Relaxed structures from a DFT study of Ge on Si's site next to Ge on Si's site in SiO2 (P3221)

They can include metastable forms, forms that only their symmetry keeps from distorting, and reference structures, such as a clean host or a free molecule. Many lattices were held, and may come from another functional. Learned potentials proposed many of the starting structures, and made any amorphous part.

A supercell with the defect (2 Ge, 96 O and 46 Si atoms, charge -1, net moment 1 μB), relaxed in HSE06:
144
Lattice="-12.2981 4.2602 0 -2.4596 -12.7805 0 7.3788 4.2602 10.8321" pbc="T T T"
Si -6.038 -10.52 0.006
Si -8.548 -6.272 0.026
Si -11.004 -2.039 0.003
Si -8.553 2.29 0.003
O -4.585 -10.287 0.638
O -7.083 -6.012 0.65
O -2.17 -6.019 0.634
O -9.538 -1.81 0.629
O -4.628 -1.777 0.648
O -12.002 2.453 0.632
O -7.083 2.51 0.633
O -11.922 -5.56 0.983
O -4.623 -6.758 1.136
O -7.079 -2.522 1.14
O -2.167 -2.54 1.11
O -2.088 -11.034 1.243
O -9.538 -6.747 1.197
O -12.001 -2.464 1.187
O -9.532 1.729 1.165
O -4.61 1.801 1.163
Si -3.552 -10.78 1.79
Si -6.068 -6.511 1.797
Si -1.171 -6.515 1.8
Si -8.529 -2.272 1.795
Si -3.6 -2.273 1.791
Si -10.989 1.991 1.797
Si -6.072 2.033 1.791
Si -10.956 -6.414 1.918
O -11.553 -7.833 2.425
O -6.581 0.649 2.439
O -1.678 0.637 2.443
O -6.583 -7.887 2.453
O -1.679 -7.88 2.465
O -9.026 -3.64 2.479
O -4.105 -3.641 2.476
O -11.501 0.618 2.465
O -8.453 -1.123 2.923
O -3.519 -1.142 2.936
O 1.375 -1.13 2.935
O -6.019 3.156 2.95
O -3.568 -9.652 2.963
O -5.988 -5.389 2.954
O -1.11 -5.379 2.952
O -10.701 -5.527 3.25
Si -7.532 -8.498 3.605
Si -2.615 -8.53 3.598
Si -5.054 -4.263 3.624
Si -0.156 -4.263 3.607
Si -7.524 0.015 3.582
Si -2.604 0.012 3.592
Si -10.002 4.287 3.574
Si -9.861 -4.252 3.718
O -3.541 -7.382 4.245
O -8.467 1.143 4.235
O -8.45 -7.344 4.25
O -10.842 -3.128 4.318
O -5.986 -3.118 4.261
O -1.079 -3.112 4.25
O -3.557 1.131 4.251
O 1.345 1.115 4.282
O -6.593 -0.615 4.733
O -9.051 3.649 4.718
O -1.686 -9.151 4.766
O -4.153 -4.909 4.797
O 0.764 -4.899 4.768
O -1.684 -0.614 4.762
O -4.154 3.631 4.76
O -8.848 -4.778 4.862
Si -3.61 -6.289 5.424
Si -8.476 -6.241 5.431
Si 1.32 -6.247 5.447
Si -6.085 -1.985 5.408
Si -1.174 -1.994 5.409
Si -3.644 2.249 5.41
Si -8.551 2.274 5.383
Si 1.279 2.25 5.42
O -7.105 2.521 6.048
O -7.009 -6.121 6.067
O -2.155 -6.027 6.063
O -9.546 -1.69 6.108
O -4.636 -1.714 6.053
O 0.269 -1.741 6.074
O -2.2 2.495 6.078
O 2.728 2.49 6.076
O -7.108 -2.471 6.548
O -2.189 -2.506 6.549
O 2.728 -2.482 6.53
O -4.575 -6.862 6.581
O 0.301 -6.761 6.587
O -4.663 1.744 6.553
O 0.264 1.769 6.581
O -7.079 6.069 6.551
Si -6.04 -6.685 7.224
Si -1.153 -6.516 7.229
Si -3.647 -2.28 7.201
Si 1.294 -2.24 7.214
Si -6.119 1.97 7.203
Si -1.186 2.01 7.234
Si 3.765 2.014 7.21
Si -8.535 -2.236 7.254
O 3.198 -7.89 7.832
O -4.182 -3.685 7.762
O -6.661 0.583 7.797
O -4.146 4.686 7.772
O -1.671 -7.894 7.88
O 0.774 -3.612 7.873
O -1.7 0.631 7.885
O 3.282 0.622 7.863
O -1.074 -5.393 8.382
O 3.806 -5.395 8.423
O -3.539 -1.179 8.379
O 1.393 -1.118 8.367
O -6.046 3.044 8.408
O -1.098 3.14 8.385
O 3.817 3.128 8.374
O -6.024 -5.693 8.471
Si 2.314 -8.526 9.018
Si -0.137 -4.259 9.037
Ge -5.254 -4.239 9.035
Si -7.538 0.011 9.042
Si -2.624 -0.03 9.034
Si 2.329 0.017 9.017
Si -5.07 4.181 8.998
Si -0.16 4.278 9.034
O -6.569 -3.184 9.391
O 3.807 -3.061 9.606
O 1.386 1.167 9.637
O -5.971 5.358 9.627
O 1.384 -7.405 9.702
O -1.079 -3.146 9.712
O -3.572 1.095 9.684
O -1.082 5.432 9.668
O 5.705 3.587 10.148
O 0.824 -4.889 10.167
O -1.666 -0.641 10.176
O 3.236 -0.59 10.203
O -6.603 -0.483 10.232
O -4.125 3.598 10.166
O 0.767 3.644 10.197
O -4.166 -4.825 10.279
Ge -5.877 -2.029 10.762
Si 3.759 -1.992 10.808
Si 6.235 2.216 10.79
Si 1.302 2.26 10.821
